Relaxed structures from a DFT study of interstitial Cl in amorphous In-Zn oxide (In:Zn = 1:3)

They can include metastable forms and reference structures, such as a clean host or a free molecule. Learned potentials proposed many of the starting structures, and made any amorphous part.

A periodic cell (ClIn18O81Zn54, charge -1), relaxed in r2SCAN:
154
Lattice="12.3486 0 0 0 12.3486 0 0 0 12.3486" pbc="T T T"
O 6.13 6.903 0.075
O 7.359 10.896 0.116
O 3.543 5.2 0.209
In 0.034 11.579 0.189
In 5.848 1.882 0.261
In 7.139 8.747 0.309
O 4.619 0.138 0.48
In 11.699 2.263 0.465
O 1.039 7.383 0.535
O 7.953 1.404 0.562
O 11.462 9.833 0.582
O 3.211 2.565 0.72
O 0.978 0.942 0.972
O 8.996 7.943 1.057
Zn 12.338 5.843 1.252
Zn 4.63 6.534 1.253
O 0.459 3.958 1.404
O 8.172 5.016 1.519
O 3.468 8.073 1.492
Zn 9.953 9.6 1.662
Zn 4.162 4.033 1.81
Zn 9.823 3.991 1.775
Zn 7.145 11.236 2.093
Zn 9.086 1.064 2.204
O 5.764 2.728 2.169
Zn 1.585 8.072 2.245
O 9.085 11.406 2.232
Zn 3.999 0.006 2.313
O 10.595 2.255 2.307
In 1.736 2.521 2.424
O 6.593 9.295 2.375
O 3.002 10.721 2.38
Zn 8.955 6.592 2.548
Zn 6.862 4.244 2.67
O 5.392 5.577 2.744
In 4.529 9.378 2.683
O 0.141 6.656 3.134
O 5.783 12.077 3.201
O 10.163 5.115 3.336
O 11.929 12.098 3.336
O 2.736 0.924 3.439
O 0.908 9.354 3.446
Zn 6.523 1.548 3.547
O 3.229 3.667 3.492
Zn 1.403 11.447 3.504
O 10.019 9.216 3.576
O 8.353 1.489 3.949
Zn 8.008 9.093 3.897
Zn 10.351 11.184 3.888
Zn 11.483 1.508 3.955
O 0.512 2.881 4.227
In 12.13 4.876 4.194
O 8.053 7.192 4.188
Zn 6.306 6.294 4.3
Cl 3.347 7.036 4.345
In 11.727 8.236 4.414
Zn 3.798 2.1 4.575
O 7.313 4.506 4.587
O 4.24 9.583 4.728
Zn 2.301 9.373 4.929
Zn 5.36 11.196 4.866
Zn 9.182 4.553 5.023
Zn 3.268 4.89 4.951
O 5.642 2.036 5.221
O 6.899 9.984 5.251
O 1.71 11.186 5.532
O 1.414 5.055 5.61
Zn 8.835 1.455 5.78
O 10.837 1.54 5.827
O 9.83 11.163 5.755
Zn 1.362 3.091 6.03
O 10.882 4.723 5.966
O 10.412 7.702 6.031
O 0.884 8.475 6.012
Zn 5.456 8.761 6.03
O 6.229 6.98 6.139
In 6.514 3.647 6.311
Zn 8.281 7.44 6.314
O 2.949 2.041 6.361
O 4.514 4.504 6.415
Zn 8.026 10.865 6.546
Zn 2.757 0.088 6.554
Zn 1.395 6.736 6.598
O 4.613 11.635 6.615
Zn 5.793 0.769 6.669
O 8.631 3.237 6.77
Zn 10.262 9.434 6.839
Zn 10.973 12.283 6.976
O 7.707 0.381 7.051
Zn 0.883 10.31 7.062
In 11.04 3.076 7.319
Zn 10.681 6.18 7.395
In 4.974 6.224 7.649
O 8.441 9.234 7.596
Zn 3.887 3.088 7.757
O 8.719 6.285 7.848
O 4.672 8.683 7.823
O 11.449 10.572 7.83
O 0.841 3.268 7.941
O 2.874 6.41 7.924
O 0.113 6.438 8.146
O 1.66 12.288 8.148
O 5.376 1.786 8.234
Zn 5.009 10.532 8.249
O 6.484 4.389 8.274
O 11.147 1.276 8.485
Zn 1.622 5.032 8.694
O 1.549 9.356 8.706
In 8.504 4.275 8.815
Zn 3.061 8.16 8.812
O 10.592 4.403 8.896
Zn 0.066 8.106 8.976
In 7.354 0.726 9.135
In 0.797 1.496 9.274
O 6.628 11.036 9.26
Zn 7.668 6.974 9.381
Zn 8.222 9.907 9.441
O 3.639 3.928 9.512
Zn 4.256 1.04 9.616
O 5.733 6.48 9.585
O 4.014 11.368 9.729
O 8.654 2.242 9.802
Zn 11.009 10.632 9.768
In 1.959 11.055 9.859
Zn 5.48 4.386 10.012
O 9.229 11.58 10.051
Zn 10.274 0.986 10.167
O 11.199 8.748 10.241
O 0.064 11.871 10.402
O 2.612 1.447 10.52
O 1.261 5.197 10.626
O 8.474 5.572 10.628
O 5.971 0.952 10.719
O 8.095 8.409 10.68
In 11.488 4.647 10.758
O 3.101 7.976 10.771
O 0.236 2.765 10.918
Zn 5.021 7.636 10.911
In 5.59 11.269 11.242
In 2.467 3.544 11.341
Zn 9.453 7.155 11.52
O 6.453 3.672 11.56
Zn 8.432 2.879 11.657
Zn 2.296 6.485 11.704
Zn 11.952 8.242 11.941
O 5.143 9.376 11.912
O 11.124 6.315 12.016
O 2.079 10.91 11.975
O 10.609 0.545 12.097
Zn 8.861 12.032 12.128
O 10.161 3.614 12.165
Zn 7.265 5.37 12.173
Zn 2.73 0.6 12.338
Zn 3.141 9.345 12.313

A periodic cell (ClIn18O81Zn54, charge -1), relaxed in HSE06:
154
Lattice="12.3486 0 0 0 12.3486 0 0 0 12.3486" pbc="T T T"
Zn 2.718 0.61 -0.001
O 6.139 6.91 0.068
O 7.351 10.894 0.112
O 3.552 5.195 0.21
In 0.038 11.574 0.154
In 5.871 1.875 0.27
In 7.138 8.752 0.298
O 4.616 0.156 0.485
In 11.693 2.245 0.461
O 7.954 1.384 0.555
O 1.043 7.359 0.552
O 11.474 9.842 0.589
O 3.159 2.576 0.723
O 0.956 0.918 0.979
O 8.985 7.95 1.06
Zn 4.635 6.536 1.244
Zn 12.336 5.832 1.269
O 0.436 3.941 1.406
O 8.176 5.009 1.52
O 3.485 8.094 1.47
Zn 9.964 9.598 1.669
Zn 4.148 4.025 1.802
Zn 9.828 3.977 1.777
Zn 7.134 11.236 2.08
Zn 9.09 1.049 2.202
O 5.76 2.73 2.157
Zn 1.599 8.069 2.245
O 9.074 11.394 2.244
Zn 4.005 0.011 2.325
O 10.596 2.238 2.297
In 1.719 2.53 2.422
O 6.577 9.301 2.361
O 3.02 10.726 2.424
Zn 8.948 6.578 2.556
Zn 6.846 4.257 2.663
O 5.389 5.591 2.745
In 4.526 9.373 2.682
O 0.112 6.646 3.156
O 5.79 12.086 3.211
O 10.163 5.092 3.346
O 2.727 0.945 3.425
O 0.908 9.346 3.444
O 11.924 12.105 3.409
O 3.213 3.678 3.484
Zn 1.399 11.462 3.525
Zn 6.522 1.555 3.554
O 10.034 9.217 3.584
O 8.354 1.516 3.94
Zn 8.007 9.098 3.883
Zn 10.342 11.181 3.904
Zn 11.476 1.526 3.968
O 0.506 2.897 4.224
In 12.123 4.877 4.213
O 8.052 7.205 4.193
Zn 6.314 6.301 4.301
Cl 3.303 7.035 4.282
In 11.738 8.239 4.414
Zn 3.783 2.12 4.565
O 7.312 4.518 4.579
O 4.259 9.541 4.723
Zn 3.268 4.903 4.942
Zn 2.309 9.374 4.911
Zn 5.361 11.162 4.854
Zn 9.189 4.514 5.022
O 5.635 2.073 5.214
O 6.909 9.979 5.256
O 1.732 11.174 5.547
O 1.419 5.054 5.61
Zn 8.831 1.459 5.778
O 10.829 1.561 5.848
O 9.812 11.188 5.774
Zn 1.361 3.095 6.032
O 10.892 4.712 5.98
O 10.425 7.723 6.03
O 0.893 8.468 6.001
O 6.216 6.97 6.147
Zn 5.471 8.76 6.05
In 6.519 3.676 6.292
Zn 8.285 7.451 6.317
O 2.951 2.05 6.354
O 4.521 4.517 6.413
Zn 2.758 0.092 6.566
Zn 5.763 0.792 6.638
Zn 1.407 6.734 6.595
Zn 8.011 10.884 6.557
O 4.621 11.636 6.599
O 8.622 3.258 6.75
Zn 10.242 9.455 6.839
O 7.675 0.407 7.042
Zn 10.982 12.288 6.982
Zn 0.891 10.275 7.05
In 11.046 3.078 7.338
Zn 10.687 6.189 7.372
In 4.969 6.219 7.648
O 8.431 9.246 7.603
Zn 3.894 3.1 7.749
O 8.725 6.282 7.842
O 4.701 8.706 7.846
O 11.469 10.567 7.816
O 0.831 3.261 7.943
O 2.884 6.413 7.924
O 0.118 6.437 8.137
O 5.347 1.759 8.24
O 1.689 12.324 8.174
O 6.495 4.347 8.271
Zn 5.02 10.563 8.255
O 11.154 1.277 8.493
Zn 1.596 5.041 8.696
O 1.575 9.363 8.709
In 8.51 4.287 8.802
Zn 3.086 8.167 8.81
O 10.586 4.382 8.918
Zn 0.107 8.098 8.982
In 7.255 0.807 9.098
In 0.785 1.5 9.29
O 6.64 11.097 9.265
Zn 7.676 6.975 9.381
O 3.644 3.908 9.523
Zn 8.214 9.931 9.451
Zn 4.22 1.035 9.636
O 5.739 6.462 9.563
O 4.017 11.367 9.744
O 8.627 2.222 9.78
Zn 11.045 10.6 9.764
In 1.967 11.065 9.851
Zn 5.487 4.371 10.01
Zn 10.236 0.949 10.141
O 9.289 11.511 10.09
O 11.245 8.724 10.251
O 0.084 11.865 10.391
O 2.588 1.458 10.535
O 1.255 5.184 10.632
O 8.471 5.57 10.621
O 5.94 0.971 10.729
O 8.092 8.41 10.676
In 11.48 4.632 10.776
O 3.118 7.948 10.765
O 0.231 2.767 10.927
Zn 5.041 7.625 10.897
In 5.596 11.288 11.244
In 2.458 3.542 11.337
Zn 9.448 7.148 11.526
Zn 8.436 2.857 11.643
O 6.463 3.663 11.567
Zn 2.297 6.473 11.71
O 5.165 9.384 11.867
O 11.119 6.3 12.023
Zn 11.957 8.233 11.969
O 2.084 10.899 11.96
O 10.618 0.54 12.084
Zn 8.87 12.009 12.109
O 10.158 3.596 12.162
Zn 7.268 5.366 12.174
Zn 3.168 9.339 12.271
